Relaxed crystal structures

TaOsSn (F-43m), relaxed in PBE:
{"group": "F-43m", "cell": {"a": 6.255}, "sites": [["Ta", "4a", 0, 0, 0], ["Sn", "4b", 0.5, 0.5, 0.5], ["Os", "4c", 0.25, 0.25, 0.25]]}

HfIrGe (F-43m), relaxed in PBE:
{"group": "F-43m", "cell": {"a": 6.163}, "sites": [["Hf", "4a", 0, 0, 0], ["Ge", "4b", 0.5, 0.5, 0.5], ["Ir", "4c", 0.25, 0.25, 0.25]]}
